Relaxed point defects in IrGa (P213)

Each is one defect in a periodic cell, named by the atoms that it adds and removes. Nearby atoms may have rearranged, and its site needn't be the most stable one. Unless it was free, the lattice is the bulk crystal's, which may come from another functional.

One interstitial H atom (Ga4HIr4), relaxed in r2SCAN with the lattice free:
9
Lattice="4.903 0.0167 0.0167 4.9197 4.9197 0 4.9197 0 4.9198" pbc="T T T"
Ga 7.878 4.523 0.427
Ir 5.444 0.608 0.582
H 5.887 3.963 1.497
Ir 9.243 3.049 1.94
Ga 6.956 1.973 2.056
Ga 4.434 0.497 2.95
Ir 11.721 4.407 3.061
Ir 7.891 1.96 4.413
Ga 10.247 2.894 4.425
